Relaxed structures: Fm-3m ZrB12(100) on Pnma GeS(001)

4 cells of ZrB12(100) on 3 of GeS(001), with [01-1] along [100]; the film is strained by +3.4% and +0.7% in the plane and −0.8% along its normal. The learned potential PET-MAD placed the film on the substrate, for up to three pairs of terminations. DFT then relaxed up to 6 Å on each side of the interface, with the rest of the substrate held and the rest of the film rigid, and the same atoms of each slab alone.

The interface (144 B, 60 Ge, 60 S and 12 Zr atoms), relaxed in r2SCAN+rVV10:
276
Lattice="0 10.5188 0 -10.8062 0 0 0 0 48" pbc="T T F"
Ge -8.098 0.469 7.307
Ge -4.496 0.469 7.307
Ge -0.894 0.469 7.307
S -9.899 1.477 8.577
S -6.296 1.477 8.577
S -2.694 1.477 8.577
S -8.102 8.924 8.591
S -4.5 8.924 8.591
S -0.898 8.924 8.591
Ge -9.907 3.919 9.066
Ge -6.305 3.919 9.066
Ge -2.703 3.919 9.066
Ge -9.903 9.251 10.186
Ge -6.301 9.251 10.186
Ge -2.699 9.251 10.186
S -8.106 3.632 10.644
S -4.504 3.632 10.644
S -0.902 3.632 10.644
S -9.904 6.888 10.769
S -6.302 6.888 10.769
S -2.7 6.888 10.769
Ge -8.098 1.262 11.373
Ge -4.496 1.262 11.373
Ge -0.894 1.262 11.373
Ge -8.101 6.58 12.361
Ge -4.499 6.58 12.361
Ge -0.897 6.58 12.361
S -9.898 1.608 12.96
S -6.296 1.608 12.96
S -2.693 1.608 12.96
S -8.105 8.924 13.069
S -4.503 8.924 13.069
S -0.9 8.924 13.069
Ge -9.906 3.96 13.617
Ge -6.304 3.96 13.617
Ge -2.702 3.96 13.617
Ge -9.906 9.219 14.664
Ge -6.304 9.219 14.664
Ge -2.702 9.219 14.664
S -8.105 3.664 15.213
S -4.503 3.664 15.213
S -0.9 3.664 15.213
S -9.906 6.854 15.273
S -6.304 6.854 15.273
S -2.702 6.854 15.273
Ge -8.105 1.299 15.822
Ge -4.503 1.299 15.822
Ge -0.9 1.299 15.822
Ge -8.105 6.559 16.869
Ge -4.503 6.559 16.869
Ge -0.9 6.559 16.869
S -9.906 1.595 17.417
S -6.304 1.595 17.417
S -2.702 1.595 17.417
S -8.105 8.924 17.478
S -4.503 8.924 17.478
S -0.9 8.924 17.478
Ge -9.906 3.96 18.027
Ge -6.304 3.96 18.027
Ge -2.702 3.96 18.027
Ge -9.906 9.219 19.073
Ge -6.304 9.219 19.073
Ge -2.702 9.219 19.073
S -8.105 3.664 19.622
S -4.503 3.664 19.622
S -0.9 3.664 19.622
S -9.906 6.854 19.683
S -6.304 6.854 19.683
S -2.702 6.854 19.683
Ge -8.105 1.299 20.231
Ge -4.503 1.299 20.231
Ge -0.9 1.299 20.231
Ge -8.105 6.559 21.278
Ge -4.503 6.559 21.278
Ge -0.9 6.559 21.278
S -9.906 1.595 21.827
S -6.304 1.595 21.827
S -2.702 1.595 21.827
S -8.105 8.924 21.887
S -4.503 8.924 21.887
S -0.9 8.924 21.887
Ge -9.906 3.96 22.436
Ge -6.304 3.96 22.436
Ge -2.702 3.96 22.436
Ge -9.906 9.219 23.483
Ge -6.304 9.219 23.483
Ge -2.702 9.219 23.483
S -4.51 3.632 24.015
S -8.119 3.659 24.048
S -9.916 6.91 24.029
S -6.334 6.86 24.018
S -2.647 6.871 23.986
S -0.871 3.639 24.057
Ge -7.98 1.333 24.7
Ge -0.964 1.292 24.719
Ge -4.532 1.327 24.933
Ge -4.433 6.231 25.448
Ge -8.134 6.339 25.527
Ge -0.865 6.346 25.636
S -9.89 1.249 26.185
S -6.316 1.68 26.382
S -2.697 1.975 26.404
S -4.442 8.448 26.611
S -8.076 8.557 26.695
S -0.968 8.635 26.927
S -6.208 5.552 27.547
Ge -10.593 2.978 27.633
S -2.665 5.547 27.688
S -10.007 5.916 27.941
Ge -6.22 7.946 28.129
Ge -2.816 7.868 28.246
Ge -9.82 8.189 28.299
Ge -2.739 1.921 28.717
S -8.477 2.983 28.788
Ge -5.906 2.226 28.912
Ge -4.479 4.738 28.967
S -4.401 0.221 29.053
S -0.538 1.223 29.239
Ge -7.342 4.882 29.46
Ge -0.783 5.523 29.579
B -0.648 2.227 30.904
B -4.205 5.612 30.879
B -4.314 0.321 30.96
B -6.3 3.836 31.019
B -0.688 3.935 31.016
B -8.249 5.819 31.004
B -0.593 7.141 31.03
B -7.753 0.157 31.056
B -6.247 2.156 31.079
B -6.571 9.377 31.053
B -2.521 5.691 31.157
B -9.944 5.857 31.156
B -6.266 7.758 31.232
B -9.414 0.339 31.287
Zr -3.365 8.27 31.304
B -0.694 8.8 31.261
B -2.721 0.391 31.367
Zr -8.872 2.977 31.392
Zr -3.386 3.038 31.362
Zr -8.884 8.325 31.368
B -5.233 6.627 32.021
B -5.249 4.766 32.101
B -10.564 1.3 32.162
B -5.215 1.312 32.172
B -1.586 1.33 32.171
B -7.148 4.824 32.226
B -7.18 6.601 32.164
B -10.564 9.938 32.155
B -1.618 9.927 32.167
B -5.25 9.952 32.152
B -7.096 1.304 32.295
B -10.628 4.731 32.346
B -1.667 4.71 32.314
B -1.681 6.54 32.371
B -10.698 6.505 32.501
B -7.033 10.091 32.518
B -4.359 2.132 33.433
B -4.411 3.95 33.43
B -4.397 7.378 33.382
B -4.368 9.162 33.416
B -2.535 9.181 33.449
B -9.788 2.104 33.484
B -7.971 2.15 33.508
B -2.509 2.1 33.463
B -9.762 3.89 33.523
B -7.95 3.948 33.486
B -2.572 3.894 33.499
B -7.968 7.398 33.498
B -2.584 7.397 33.506
B -9.751 9.162 33.492
B -9.786 7.387 33.593
B -7.934 9.195 33.622
B -3.467 1.235 34.723
B -7.033 3.032 34.737
B -5.285 3.029 34.714
B -3.518 4.81 34.731
Zr -0.751 5.559 34.68
B -3.541 6.509 34.724
B -5.271 8.237 34.703
B -1.649 8.338 34.742
B -3.481 10.056 34.714
Zr -6.128 0.427 34.814
B -8.911 1.241 34.754
B -10.706 2.994 34.754
B -1.639 2.995 34.752
B -8.855 4.808 34.761
Zr -6.268 5.618 34.771
B -8.834 6.491 34.769
B -7.02 8.218 34.768
B -10.712 8.349 34.762
B -8.939 10.079 34.775
Zr -0.779 0.457 34.89
B -9.787 2.131 36.008
B -7.966 2.132 36.007
B -4.384 2.131 36.008
B -2.563 2.132 36.007
B -9.787 3.915 36.007
B -7.966 3.916 36.005
B -4.384 3.915 36.007
B -2.563 3.916 36.005
B -9.787 7.391 36.008
B -7.966 7.391 36.007
B -4.384 7.391 36.008
B -2.563 7.391 36.007
B -9.787 9.175 36.007
B -7.966 9.175 36.005
B -4.384 9.175 36.007
B -2.563 9.175 36.005
B -10.659 1.296 37.213
B -7.072 1.273 37.202
B -5.255 1.296 37.213
B -1.669 1.273 37.202
B -10.676 4.771 37.211
B -7.091 4.754 37.206
B -5.273 4.771 37.211
B -1.688 4.754 37.206
B -7.072 6.533 37.202
B -1.669 6.533 37.202
B -10.659 6.556 37.213
B -5.255 6.556 37.213
B -10.676 10.031 37.211
B -7.091 10.013 37.206
B -5.273 10.031 37.211
B -1.688 10.013 37.206
Zr -8.872 3.019 38.21
Zr -3.469 3.019 38.21
Zr -8.872 8.278 38.21
Zr -3.469 8.278 38.21
B -9.743 0.424 38.469
B -8 0.364 38.469
B -4.34 0.424 38.469
B -2.597 0.364 38.469
B -6.152 2.178 38.468
B -0.749 2.178 38.468
B -6.215 3.872 38.469
B -0.811 3.872 38.469
B -8 5.623 38.469
B -2.597 5.623 38.469
B -9.743 5.684 38.469
B -4.34 5.684 38.469
B -6.152 7.437 38.468
B -0.749 7.437 38.468
B -6.215 9.132 38.469
B -0.811 9.132 38.469
B -7.227 1.428 39.665
B -1.824 1.428 39.665
B -10.523 4.62 39.652
B -5.12 4.62 39.652
B -7.227 6.687 39.665
B -1.824 6.687 39.665
B -10.523 9.879 39.652
B -5.12 9.879 39.652
B -5.508 1.063 39.884
B -0.105 1.063 39.884
B -6.835 4.989 39.887
B -1.432 4.989 39.887
B -5.508 6.323 39.884
B -0.105 6.323 39.884
B -6.835 10.248 39.887
B -1.432 10.248 39.887
B -8.29 2.42 40.626
B -2.887 2.42 40.626
B -9.462 3.632 40.611
B -4.059 3.632 40.611
B -8.29 7.68 40.626
B -2.887 7.68 40.626
B -9.462 8.891 40.611
B -4.059 8.891 40.611
B -9.888 2.033 40.685
B -4.485 2.033 40.685
B -7.856 4.013 40.684
B -2.453 4.013 40.684
B -9.888 7.293 40.685
B -4.485 7.293 40.685
B -7.856 9.273 40.684
B -2.453 9.273 40.684

The strained slab of Fm-3m ZrB12(100) alone (144 B and 12 Zr atoms), relaxed in r2SCAN+rVV10:
156
Lattice="0 10.5188 0 -10.8062 0 0 0 0 23.04" pbc="T T F"
B -7.686 0.513 6.712
B -4.778 0.51 6.711
B -6.234 1.929 6.7
B -0.83 4.351 6.701
B -10.181 5.77 6.711
B -2.283 5.772 6.712
B -0.831 7.188 6.7
B -6.232 9.611 6.701
B -9.393 0.513 6.91
B -3.071 0.508 6.911
B -0.828 2.679 6.922
B -6.235 3.601 6.923
B -8.474 5.768 6.912
B -3.99 5.772 6.911
B -6.231 7.939 6.922
B -0.832 8.86 6.923
Zr -3.528 3.139 7.047
Zr -8.932 8.398 7.047
Zr -8.935 3.143 7.05
Zr -3.532 8.402 7.05
B -10.632 1.478 7.672
B -1.835 1.478 7.667
B -7.236 4.804 7.674
B -5.225 4.801 7.664
B -7.238 6.738 7.667
B -5.229 6.737 7.672
B -10.628 10.06 7.664
B -1.833 10.064 7.674
B -7.148 1.413 8.091
B -5.318 1.411 8.09
B -10.72 4.869 8.089
B -1.743 4.871 8.092
B -10.721 6.671 8.09
B -1.745 6.673 8.09
B -7.146 10.13 8.092
B -5.316 10.128 8.089
B -9.875 2.216 9.104
B -2.586 2.209 9.113
B -7.993 4.067 9.107
B -4.474 4.07 9.109
B -7.989 7.469 9.113
B -4.471 7.476 9.104
B -9.877 9.33 9.109
B -2.59 9.327 9.107
B -8.057 2.279 9.184
B -4.405 2.282 9.183
B -9.811 4.003 9.183
B -2.656 4 9.185
B -9.808 7.541 9.183
B -2.654 7.539 9.184
B -8.059 9.259 9.185
B -4.408 9.262 9.183
Zr -6.222 0.512 10.341
Zr -0.822 5.771 10.34
B -8.993 1.358 10.4
B -3.479 1.356 10.402
B -10.762 3.083 10.399
B -1.701 3.082 10.398
B -7.105 3.198 10.398
B -5.36 3.201 10.398
B -8.883 4.924 10.402
B -3.59 4.926 10.401
B -8.882 6.615 10.402
B -3.589 6.618 10.401
B -7.104 8.341 10.398
B -5.359 8.342 10.399
B -10.763 8.461 10.398
B -1.702 8.458 10.398
B -8.994 10.185 10.4
B -3.48 10.183 10.402
Zr -0.843 0.514 10.554
Zr -6.243 5.773 10.554
B -9.845 2.249 11.67
B -8.024 2.249 11.669
B -4.442 2.249 11.67
B -2.621 2.249 11.669
B -9.845 4.033 11.669
B -8.024 4.033 11.667
B -4.442 4.033 11.669
B -2.621 4.033 11.667
B -9.845 7.508 11.67
B -8.024 7.509 11.669
B -4.442 7.508 11.67
B -2.621 7.509 11.669
B -9.845 9.292 11.669
B -8.024 9.293 11.667
B -4.442 9.292 11.669
B -2.621 9.293 11.667
B -10.716 1.414 12.875
B -7.13 1.391 12.864
B -5.313 1.414 12.875
B -1.727 1.391 12.864
B -10.734 4.889 12.873
B -7.149 4.871 12.869
B -5.331 4.889 12.873
B -1.746 4.871 12.869
B -10.716 6.673 12.875
B -7.13 6.65 12.864
B -5.313 6.673 12.875
B -1.727 6.65 12.864
B -10.734 10.148 12.873
B -7.149 10.131 12.869
B -5.331 10.148 12.873
B -1.746 10.131 12.869
Zr -8.93 3.136 13.873
Zr -3.527 3.136 13.873
Zr -8.93 8.396 13.873
Zr -3.527 8.396 13.873
B -9.801 0.542 14.132
B -8.058 0.481 14.131
B -4.398 0.542 14.132
B -2.655 0.481 14.131
B -6.21 2.295 14.13
B -0.807 2.295 14.13
B -6.273 3.99 14.131
B -0.87 3.99 14.131
B -8.058 5.741 14.131
B -2.655 5.741 14.131
B -9.801 5.801 14.132
B -4.398 5.801 14.132
B -6.21 7.555 14.13
B -0.807 7.555 14.13
B -6.273 9.249 14.131
B -0.87 9.249 14.131
B -7.285 1.545 15.327
B -1.882 1.545 15.327
B -10.581 4.737 15.314
B -5.178 4.737 15.314
B -7.285 6.805 15.327
B -1.882 6.805 15.327
B -10.581 9.997 15.314
B -5.178 9.997 15.314
B -5.566 1.181 15.546
B -0.163 1.181 15.546
B -6.893 5.107 15.55
B -1.49 5.107 15.55
B -5.566 6.44 15.546
B -0.163 6.44 15.546
B -6.893 10.366 15.55
B -1.49 10.366 15.55
B -9.946 2.151 16.348
B -4.543 2.151 16.348
B -8.348 2.538 16.289
B -2.945 2.538 16.289
B -9.52 3.749 16.274
B -4.117 3.749 16.274
B -7.914 4.131 16.347
B -2.51 4.131 16.347
B -9.946 7.41 16.348
B -4.543 7.41 16.348
B -8.348 7.797 16.289
B -2.945 7.797 16.289
B -9.52 9.008 16.274
B -4.117 9.008 16.274
B -7.914 9.39 16.347
B -2.51 9.39 16.347

The interface (144 B, 60 Ge, 60 S and 12 Zr atoms), relaxed in r2SCAN+rVV10:
276
Lattice="0 10.5188 0 -10.8062 0 0 0 0 48" pbc="T T F"
Ge -8.098 0.469 7.317
Ge -4.496 0.469 7.317
Ge -0.894 0.469 7.317
S -9.899 1.477 8.587
S -6.296 1.477 8.587
S -2.694 1.477 8.587
S -8.102 8.924 8.601
S -4.5 8.924 8.601
S -0.898 8.924 8.601
Ge -9.907 3.919 9.076
Ge -6.305 3.919 9.076
Ge -2.703 3.919 9.076
Ge -9.903 9.251 10.196
Ge -6.301 9.251 10.196
Ge -2.699 9.251 10.196
S -8.106 3.632 10.654
S -4.504 3.632 10.654
S -0.902 3.632 10.654
S -9.904 6.888 10.779
S -6.302 6.888 10.779
S -2.7 6.888 10.779
Ge -8.098 1.262 11.383
Ge -4.496 1.262 11.383
Ge -0.894 1.262 11.383
Ge -8.101 6.58 12.371
Ge -4.499 6.58 12.371
Ge -0.897 6.58 12.371
S -9.898 1.608 12.97
S -6.296 1.608 12.97
S -2.693 1.608 12.97
S -8.105 8.924 13.079
S -4.503 8.924 13.079
S -0.9 8.924 13.079
Ge -9.906 3.96 13.627
Ge -6.304 3.96 13.627
Ge -2.702 3.96 13.627
Ge -9.906 9.219 14.674
Ge -6.304 9.219 14.674
Ge -2.702 9.219 14.674
S -8.105 3.664 15.223
S -4.503 3.664 15.223
S -0.9 3.664 15.223
S -9.906 6.854 15.283
S -6.304 6.854 15.283
S -2.702 6.854 15.283
Ge -8.105 1.299 15.832
Ge -4.503 1.299 15.832
Ge -0.9 1.299 15.832
Ge -8.105 6.559 16.878
Ge -4.503 6.559 16.878
Ge -0.9 6.559 16.878
S -9.906 1.595 17.427
S -6.304 1.595 17.427
S -2.702 1.595 17.427
S -8.105 8.924 17.488
S -4.503 8.924 17.488
S -0.9 8.924 17.488
Ge -9.906 3.96 18.037
Ge -6.304 3.96 18.037
Ge -2.702 3.96 18.037
Ge -9.906 9.219 19.083
Ge -6.304 9.219 19.083
Ge -2.702 9.219 19.083
S -8.105 3.664 19.632
S -4.503 3.664 19.632
S -0.9 3.664 19.632
S -9.906 6.854 19.693
S -6.304 6.854 19.693
S -2.702 6.854 19.693
Ge -8.105 1.299 20.241
Ge -4.503 1.299 20.241
Ge -0.9 1.299 20.241
Ge -8.105 6.559 21.288
Ge -4.503 6.559 21.288
Ge -0.9 6.559 21.288
S -9.906 1.595 21.837
S -6.304 1.595 21.837
S -2.702 1.595 21.837
S -8.105 8.924 21.897
S -4.503 8.924 21.897
S -0.9 8.924 21.897
Ge -9.906 3.96 22.446
Ge -6.304 3.96 22.446
Ge -2.702 3.96 22.446
Ge -9.906 9.219 23.492
Ge -6.304 9.219 23.492
Ge -2.702 9.219 23.492
S -9.959 6.854 23.994
S -0.898 3.648 24.056
S -8.102 3.67 24.066
S -4.497 3.654 24.062
S -6.331 6.811 24.113
S -2.654 6.835 24.075
Ge -8.132 1.313 24.645
Ge -4.441 1.276 24.59
Ge -0.864 1.268 24.632
Ge -8.21 6.52 25.625
Ge -4.46 6.515 25.644
Ge -0.867 6.572 25.674
S -8.132 8.979 26.11
S -4.492 8.961 26.086
S -6.241 1.416 26.224
S -2.68 1.534 26.212
S -0.875 9.023 26.173
S -9.887 1.604 26.263
Ge -2.728 9.878 27.477
Ge -9.864 9.954 27.482
Ge -6.04 3.276 27.661
Ge -6.286 9.275 27.668
S -6.366 6.767 27.896
S -2.86 6.876 28.395
Ge -2.329 3.584 28.851
S -4.322 2.207 29.053
S -9.909 7.153 29.082
S -7.411 2.034 29.245
Ge -8.954 3.833 29.431
S -0.928 1.74 29.639
Ge -4.8 6.221 29.59
Ge -7.63 6.644 29.81
Ge -1.29 6.354 29.933
B -4.973 2.698 30.739
B -10.527 2.571 30.833
B -7.449 4.769 30.827
B -7.143 3.024 30.865
B -1.863 4.608 30.862
B -10.506 7.734 30.869
B -5.684 4.278 30.972
B -5.269 7.757 31.006
B -5.705 9.358 31.035
B -1.547 2.906 31.099
B -7.26 9.825 31.1
B -1.886 9.753 31.131
B -7.003 8.125 31.188
B -1.47 8.126 31.166
B -0.274 9.31 31.205
B -0.207 4.116 31.274
B -8.323 0.252 31.941
B -9.647 1.601 31.917
B -4.321 1.641 31.942
B -2.936 0.219 31.957
B -2.879 5.447 32.036
B -8.321 5.487 32.108
B -9.723 6.836 32.083
B -4.363 6.904 32.145
B -10.06 10.408 32.12
B -4.704 10.412 32.133
B -2.578 1.946 32.215
B -7.943 1.989 32.158
B -4.665 5.124 32.198
B -2.603 7.213 32.247
B -10.048 5.114 32.326
B -8.013 7.215 32.408
B -7.184 0.944 33.352
B -1.784 0.875 33.374
B -0.024 0.914 33.358
B -5.442 0.98 33.354
B -9.004 2.673 33.392
B -3.678 2.672 33.392
B -8.94 4.363 33.443
B -3.623 4.361 33.394
B -5.456 6.105 33.438
B -1.772 6.167 33.414
B -0.041 6.214 33.435
B -3.605 7.985 33.438
B -9.07 9.662 33.374
B -3.618 9.676 33.371
B -7.189 6.097 33.452
B -9.154 7.97 33.452
Zr -6.197 8.631 33.47
Zr -6.308 3.611 33.625
Zr -0.985 3.567 33.601
Zr -0.963 8.759 33.654
B -4.536 0.031 34.644
B -2.7 0.008 34.633
B -9.969 1.837 34.599
B -4.55 1.806 34.642
B -2.727 1.786 34.644
B -2.691 5.242 34.625
B -9.932 5.265 34.649
B -8.106 7.078 34.618
B -4.547 7.075 34.627
B -8.062 10.493 34.578
B -9.897 0.067 34.69
B -8.152 1.747 34.688
B -8.121 5.274 34.696
B -4.496 5.285 34.693
B -2.724 7.037 34.683
B -9.937 7.051 34.696
B -7.233 2.642 35.836
B -5.413 2.642 35.838
B -1.83 2.642 35.836
B -0.009 2.642 35.838
B -7.234 4.426 35.837
B -5.412 4.426 35.839
B -1.831 4.426 35.837
B -0.009 4.426 35.839
B -7.233 7.901 35.836
B -5.413 7.901 35.838
B -1.83 7.901 35.836
B -0.009 7.901 35.838
B -7.234 9.685 35.837
B -5.412 9.685 35.839
B -1.831 9.685 35.837
B -0.009 9.685 35.839
B -6.329 0.066 37.081
B -0.926 0.066 37.081
B -6.328 1.745 37.081
B -0.925 1.745 37.081
B -9.881 3.531 37.078
B -8.159 3.532 37.085
B -4.478 3.531 37.078
B -2.756 3.532 37.085
B -6.329 5.325 37.081
B -0.926 5.325 37.081
B -6.328 7.004 37.081
B -0.925 7.004 37.081
B -9.881 8.79 37.078
B -8.159 8.792 37.085
B -4.478 8.79 37.078
B -2.756 8.792 37.085
Zr -9.019 0.912 37.169
Zr -3.616 0.912 37.169
Zr -9.019 6.171 37.169
Zr -3.616 6.171 37.169
B -7.236 2.638 38.326
B -5.403 2.638 38.31
B -1.833 2.638 38.326
B 0 2.638 38.31
B -10.805 4.433 38.307
B -7.235 4.431 38.323
B -5.402 4.433 38.307
B -1.832 4.431 38.323
B -7.236 7.898 38.326
B -5.403 7.897 38.31
B -1.833 7.898 38.326
B 0 7.897 38.31
B -10.805 9.692 38.307
B -7.235 9.69 38.323
B -5.402 9.692 38.307
B -1.832 9.69 38.323
B -9.948 0.002 39.56
B -4.545 0.002 39.56
B -9.951 1.811 39.566
B -8.082 1.824 39.599
B -4.548 1.811 39.566
B -2.679 1.824 39.599
B -8.086 5.248 39.591
B -2.683 5.248 39.591
B -9.948 5.261 39.56
B -4.545 5.261 39.56
B -9.951 7.071 39.566
B -8.082 7.083 39.599
B -4.548 7.071 39.566
B -2.679 7.083 39.599
B -8.086 10.507 39.591
B -2.683 10.507 39.591
Zr -6.299 3.538 40.429
Zr -0.896 3.538 40.429
Zr -6.299 8.797 40.429
Zr -0.896 8.797 40.429
B -7.108 0.901 40.666
B -5.485 0.902 40.687
B -1.705 0.901 40.666
B -0.082 0.902 40.687
B -9.053 2.744 40.683
B -3.65 2.744 40.683
B -9.052 4.344 40.692
B -3.649 4.344 40.692
B -7.108 6.16 40.666
B -5.485 6.161 40.687
B -1.705 6.16 40.666
B -0.082 6.161 40.687
B -9.053 8.004 40.683
B -3.65 8.004 40.683
B -9.052 9.603 40.692
B -3.649 9.603 40.692

The strained slab of Fm-3m ZrB12(100) alone (144 B and 12 Zr atoms), relaxed in r2SCAN+rVV10:
156
Lattice="0 10.5188 0 -10.8062 0 0 0 0 23.04" pbc="T T F"
B -5.434 2.87 6.794
B -0.031 2.87 6.794
B -7.018 3.244 6.794
B -1.615 3.244 6.794
B -5.846 4.457 6.793
B -0.443 4.457 6.792
B -7.431 4.831 6.795
B -2.028 4.831 6.795
B -5.434 8.13 6.794
B -0.031 8.129 6.794
B -7.018 8.503 6.794
B -1.615 8.503 6.794
B -5.847 9.716 6.792
B -0.443 9.716 6.792
B -7.431 10.091 6.795
B -2.028 10.09 6.795
B -8.463 0.548 7.58
B -3.059 0.547 7.579
B -9.806 1.893 7.579
B -4.403 1.893 7.579
B -8.463 5.807 7.579
B -3.059 5.807 7.579
B -9.806 7.153 7.579
B -4.403 7.153 7.579
B -10.184 0.189 7.772
B -4.781 0.189 7.771
B -8.086 2.252 7.771
B -2.683 2.252 7.77
B -10.184 5.448 7.771
B -4.781 5.448 7.772
B -8.086 7.511 7.77
B -2.683 7.512 7.771
B -7.307 1.204 8.975
B -5.558 1.237 8.976
B -1.904 1.205 8.975
B -0.155 1.238 8.976
B -9.155 3.002 8.978
B -3.751 3.002 8.978
B -9.116 4.698 8.979
B -3.713 4.698 8.979
B -7.307 6.464 8.975
B -5.558 6.497 8.976
B -1.904 6.464 8.975
B -0.155 6.497 8.976
B -9.154 8.261 8.978
B -3.752 8.261 8.978
B -9.116 9.957 8.979
B -3.713 9.958 8.979
Zr -6.437 3.847 9.269
Zr -1.034 3.847 9.269
Zr -6.437 9.107 9.269
Zr -1.034 9.107 9.269
B -8.202 0.304 10.218
B -2.799 0.304 10.217
B -10.067 2.136 10.219
B -4.664 2.136 10.218
B -8.202 5.563 10.217
B -2.799 5.563 10.218
B -10.067 7.395 10.218
B -4.664 7.395 10.219
B -10.022 0.351 10.263
B -4.619 0.351 10.263
B -8.246 2.091 10.26
B -2.844 2.09 10.261
B -10.022 5.611 10.263
B -4.619 5.611 10.263
B -8.246 7.35 10.261
B -2.843 7.35 10.26
B -7.344 2.958 11.429
B -5.523 2.958 11.431
B -1.941 2.958 11.429
B -0.12 2.958 11.431
B -7.344 4.742 11.43
B -5.523 4.742 11.432
B -1.941 4.742 11.43
B -0.12 4.742 11.432
B -7.344 8.217 11.429
B -5.523 8.217 11.431
B -1.941 8.217 11.429
B -0.12 8.217 11.431
B -7.344 10.001 11.43
B -5.523 10.001 11.432
B -1.941 10.001 11.43
B -0.12 10.001 11.432
B -6.44 0.382 12.673
B -1.037 0.382 12.673
B -6.439 2.061 12.673
B -1.036 2.061 12.673
B -9.991 3.847 12.67
B -8.27 3.848 12.677
B -4.588 3.847 12.67
B -2.867 3.848 12.677
B -6.44 5.641 12.673
B -1.037 5.641 12.673
B -6.439 7.32 12.673
B -1.036 7.32 12.673
B -9.991 9.107 12.67
B -8.27 9.108 12.677
B -4.588 9.107 12.67
B -2.867 9.108 12.677
Zr -9.13 1.228 12.761
Zr -3.727 1.228 12.761
Zr -9.13 6.487 12.761
Zr -3.727 6.487 12.761
B -7.347 2.954 13.918
B -5.513 2.954 13.903
B -1.944 2.954 13.918
B -0.11 2.954 13.903
B -7.346 4.747 13.916
B -5.512 4.749 13.9
B -1.943 4.747 13.916
B -0.109 4.749 13.9
B -7.347 8.214 13.918
B -5.513 8.213 13.903
B -1.944 8.214 13.918
B -0.11 8.213 13.903
B -7.346 10.006 13.916
B -5.512 10.008 13.9
B -1.943 10.006 13.916
B -0.109 10.008 13.9
B -10.059 0.318 15.153
B -8.197 0.304 15.184
B -4.656 0.318 15.153
B -2.793 0.304 15.184
B -10.062 2.127 15.159
B -8.193 2.14 15.192
B -4.659 2.127 15.159
B -2.79 2.14 15.192
B -10.059 5.577 15.153
B -8.197 5.564 15.184
B -4.656 5.577 15.153
B -2.793 5.564 15.184
B -10.062 7.387 15.159
B -8.193 7.399 15.192
B -4.659 7.387 15.159
B -2.79 7.399 15.192
Zr -6.41 3.854 16.021
Zr -1.007 3.854 16.021
Zr -6.41 9.113 16.021
Zr -1.007 9.113 16.021
B -7.218 1.217 16.259
B -5.595 1.218 16.28
B -1.815 1.217 16.259
B -0.192 1.218 16.28
B -9.163 3.06 16.276
B -3.76 3.06 16.276
B -9.163 4.66 16.285
B -3.76 4.66 16.285
B -7.218 6.476 16.259
B -5.595 6.477 16.28
B -1.815 6.476 16.259
B -0.192 6.477 16.28
B -9.163 8.32 16.276
B -3.76 8.32 16.276
B -9.163 9.919 16.285
B -3.76 9.919 16.285
